Relaxed structures from a DFT study of GaN (P63mc); wurtzite structure, in uniaxial strain normal to (11-20)

They can include metastable forms, forms that only their symmetry keeps from distorting, and reference structures, such as a clean host or a free molecule. Many lattices were held, and may come from another functional.

The crystal (GaN), relaxed in r2SCAN with its uniaxial tensile strain held at 1.2% and no other strain:
{"group": "Cmc2_1", "cell": {"a": 3.226, "b": 5.521, "c": 5.192}, "sites": [["Ga", "4a", 0, 0.3329, 0.0003], ["N", "4a", 0, 0.3323, 0.6227]]}

The crystal (GaN), relaxed in r2SCAN with its uniaxial tensile strain held at 3% and no other strain:
{"group": "Cmc2_1", "cell": {"a": 3.283, "b": 5.521, "c": 5.192}, "sites": [["Ga", "4a", 0, 0.3327, 0.001], ["N", "4a", 0, 0.3305, 0.622]]}

The crystal (GaN), relaxed in r2SCAN with its uniaxial tensile strain held at 6% and no other strain:
{"group": "Cmc2_1", "cell": {"a": 3.379, "b": 5.521, "c": 5.192}, "sites": [["Ga", "4a", 0, 0.3324, 0.0018], ["N", "4a", 0, 0.3279, 0.6212]]}

The crystal (GaN), relaxed in r2SCAN with its uniaxial tensile strain held at 9% and no other strain:
{"group": "Cmc2_1", "cell": {"a": 3.474, "b": 5.521, "c": 5.192}, "sites": [["Ga", "4a", 0, 0.332, 0.0025], ["N", "4a", 0, 0.3259, 0.6205]]}

The crystal (GaN), relaxed in r2SCAN with its uniaxial tensile strain held at 12% and no other strain:
{"group": "Cmc2_1", "cell": {"a": 3.57, "b": 5.521, "c": 5.192}, "sites": [["Ga", "4a", 0, 0.3325, 0.0028], ["N", "4a", 0, 0.3239, 0.6202]]}

The crystal (GaN), relaxed in r2SCAN with its uniaxial tensile strain held at 15% and no other strain:
{"group": "Cmc2_1", "cell": {"a": 3.665, "b": 5.521, "c": 5.192}, "sites": [["Ga", "4a", 0, 0.3341, 0.0026], ["N", "4a", 0, 0.3221, 0.6204]]}

The crystal (GaN), relaxed in r2SCAN with its uniaxial tensile strain held at 18% and no other strain:
{"group": "Cmc2_1", "cell": {"a": 3.761, "b": 5.521, "c": 5.192}, "sites": [["Ga", "4a", 0, 0.3353, 0.0025], ["N", "4a", 0, 0.3204, 0.6205]]}

The crystal (GaN), relaxed in r2SCAN with its uniaxial tensile strain held at 21% and no other strain:
{"group": "Cmc2_1", "cell": {"a": 3.857, "b": 5.521, "c": 5.192}, "sites": [["Ga", "4a", 0, 0.3374, 0.0017], ["N", "4a", 0, 0.3197, 0.6213]]}

The crystal (GaN), relaxed in r2SCAN with its uniaxial tensile strain held at 27% and no other strain:
{"group": "Cmc2_1", "cell": {"a": 4.048, "b": 5.521, "c": 5.192}, "sites": [["Ga", "4a", 0, 0.3432, 0.0001], ["N", "4a", 0, 0.3174, 0.6229]]}

The crystal (GaN), relaxed in r2SCAN with its uniaxial tensile strain held at 30% and no other strain:
{"group": "Cmc2_1", "cell": {"a": 4.144, "b": 5.521, "c": 5.192}, "sites": [["Ga", "4a", 0, 0.3452, 0.9986], ["N", "4a", 0, 0.3186, 0.6244]]}

The crystal (GaN), relaxed in r2SCAN with its uniaxial tensile strain held at 24% and no other strain:
{"group": "Cmc2_1", "cell": {"a": 3.952, "b": 5.521, "c": 5.192}, "sites": [["Ga", "4a", 0, 0.3399, 0.0009], ["N", "4a", 0, 0.319, 0.6221]]}

The crystal (GaN), relaxed in PBEsol with its uniaxial tensile strain held at 1.2% and no other strain:
{"group": "Cmc2_1", "cell": {"a": 3.224, "b": 5.518, "c": 5.19}, "sites": [["Ga", "4a", 0, 0.167, 0.5003], ["N", "4a", 0, 0.1678, 0.1227]]}

The crystal (GaN), relaxed in PBEsol with its uniaxial tensile strain held at 3% and no other strain:
{"group": "Cmc2_1", "cell": {"a": 3.281, "b": 5.518, "c": 5.19}, "sites": [["Ga", "4a", 0, 0.1673, 0.501], ["N", "4a", 0, 0.1696, 0.122]]}

The crystal (GaN), relaxed in PBEsol with its uniaxial tensile strain held at 6% and no other strain:
{"group": "Cmc2_1", "cell": {"a": 3.377, "b": 5.518, "c": 5.19}, "sites": [["Ga", "4a", 0, 0.1677, 0.5019], ["N", "4a", 0, 0.1723, 0.1211]]}

The crystal (GaN), relaxed in PBEsol with its uniaxial tensile strain held at 9% and no other strain:
{"group": "Cmc2_1", "cell": {"a": 3.472, "b": 5.518, "c": 5.19}, "sites": [["Ga", "4a", 0, 0.3324, 0.0026], ["N", "4a", 0, 0.3254, 0.6204]]}

The crystal (GaN), relaxed in PBEsol with its uniaxial tensile strain held at 12% and no other strain:
{"group": "Cmc2_1", "cell": {"a": 3.568, "b": 5.518, "c": 5.19}, "sites": [["Ga", "4a", 0, 0.3333, 0.0028], ["N", "4a", 0, 0.323, 0.6202]]}

The crystal (GaN), relaxed in PBEsol with its uniaxial tensile strain held at 15% and no other strain:
{"group": "Cmc2_1", "cell": {"a": 3.664, "b": 5.518, "c": 5.19}, "sites": [["Ga", "4a", 0, 0.1659, 0.5028], ["N", "4a", 0, 0.1784, 0.1202]]}

The crystal (GaN), relaxed in PBEsol with its uniaxial tensile strain held at 18% and no other strain:
{"group": "Cmc2_1", "cell": {"a": 3.759, "b": 5.518, "c": 5.19}, "sites": [["Ga", "4a", 0, 0.1644, 0.5025], ["N", "4a", 0, 0.1798, 0.1205]]}

The crystal (GaN), relaxed in PBEsol with its uniaxial tensile strain held at 21% and no other strain:
{"group": "Cmc2_1", "cell": {"a": 3.855, "b": 5.518, "c": 5.19}, "sites": [["Ga", "4a", 0, 0.3376, 0.002], ["N", "4a", 0, 0.3191, 0.621]]}

The crystal (GaN), relaxed in PBEsol with its uniaxial tensile strain held at 27% and no other strain:
{"group": "Cmc2_1", "cell": {"a": 4.046, "b": 5.518, "c": 5.19}, "sites": [["Ga", "4a", 0, 0.3417, 0.0004], ["N", "4a", 0, 0.3182, 0.6226]]}

The crystal (GaN), relaxed in PBEsol with its uniaxial tensile strain held at 30% and no other strain:
{"group": "Cmc2_1", "cell": {"a": 4.141, "b": 5.518, "c": 5.19}, "sites": [["Ga", "4a", 0, 0.1547, 0.4994], ["N", "4a", 0, 0.1831, 0.1236]]}

The crystal (GaN), relaxed in PBEsol with its uniaxial tensile strain held at 24% and no other strain:
{"group": "Cmc2_1", "cell": {"a": 3.95, "b": 5.518, "c": 5.19}, "sites": [["Ga", "4a", 0, 0.3395, 0.0014], ["N", "4a", 0, 0.3184, 0.6216]]}

The crystal (GaN), relaxed in RPBE with its uniaxial tensile strain held at 1.2% and no other strain:
{"group": "Cmc2_1", "cell": {"a": 3.284, "b": 5.621, "c": 5.286}, "sites": [["Ga", "4a", 0, 0.1669, 0.5004], ["N", "4a", 0, 0.1678, 0.1226]]}

The crystal (GaN), relaxed in RPBE with its uniaxial tensile strain held at 3% and no other strain:
{"group": "Cmc2_1", "cell": {"a": 3.343, "b": 5.621, "c": 5.286}, "sites": [["Ga", "4a", 0, 0.1671, 0.501], ["N", "4a", 0, 0.1695, 0.122]]}

The crystal (GaN), relaxed in RPBE with its uniaxial tensile strain held at 6% and no other strain:
{"group": "Cmc2_1", "cell": {"a": 3.44, "b": 5.621, "c": 5.286}, "sites": [["Ga", "4a", 0, 0.3328, 0.0017], ["N", "4a", 0, 0.3281, 0.6213]]}

The crystal (GaN), relaxed in RPBE with its uniaxial tensile strain held at 9% and no other strain:
{"group": "Cmc2_1", "cell": {"a": 3.537, "b": 5.621, "c": 5.286}, "sites": [["Ga", "4a", 0, 0.3334, 0.0021], ["N", "4a", 0, 0.3257, 0.6209]]}

The crystal (GaN), relaxed in RPBE with its uniaxial tensile strain held at 12% and no other strain:
{"group": "Cmc2_1", "cell": {"a": 3.635, "b": 5.621, "c": 5.286}, "sites": [["Ga", "4a", 0, 0.3342, 0.0021], ["N", "4a", 0, 0.3239, 0.6209]]}

The crystal (GaN), relaxed in RPBE with its uniaxial tensile strain held at 15% and no other strain:
{"group": "Cmc2_1", "cell": {"a": 3.732, "b": 5.621, "c": 5.286}, "sites": [["Ga", "4a", 0, 0.1645, 0.5019], ["N", "4a", 0, 0.1776, 0.1211]]}

The crystal (GaN), relaxed in RPBE with its uniaxial tensile strain held at 18% and no other strain:
{"group": "Cmc2_1", "cell": {"a": 3.829, "b": 5.621, "c": 5.286}, "sites": [["Ga", "4a", 0, 0.3378, 0.0014], ["N", "4a", 0, 0.321, 0.6216]]}

The crystal (GaN), relaxed in RPBE with its uniaxial tensile strain held at 21% and no other strain:
{"group": "Cmc2_1", "cell": {"a": 3.927, "b": 5.621, "c": 5.286}, "sites": [["Ga", "4a", 0, 0.3396, 0.0007], ["N", "4a", 0, 0.3205, 0.6223]]}

The crystal (GaN), relaxed in RPBE with its uniaxial tensile strain held at 27% and no other strain:
{"group": "Cmc2_1", "cell": {"a": 4.121, "b": 5.621, "c": 5.286}, "sites": [["Ga", "4a", 0, 0.155, 0.4987], ["N", "4a", 0, 0.1807, 0.1243]]}

The crystal (GaN), relaxed in RPBE with its uniaxial tensile strain held at 30% and no other strain:
{"group": "Cmc2_1", "cell": {"a": 4.219, "b": 5.621, "c": 5.286}, "sites": [["Ga", "4a", 0, 0.3487, 0.9976], ["N", "4a", 0, 0.3182, 0.6254]]}

The crystal (GaN), relaxed in RPBE with its uniaxial tensile strain held at 24% and no other strain:
{"group": "Cmc2_1", "cell": {"a": 4.024, "b": 5.621, "c": 5.286}, "sites": [["Ga", "4a", 0, 0.3422, 0.9999], ["N", "4a", 0, 0.3196, 0.6231]]}
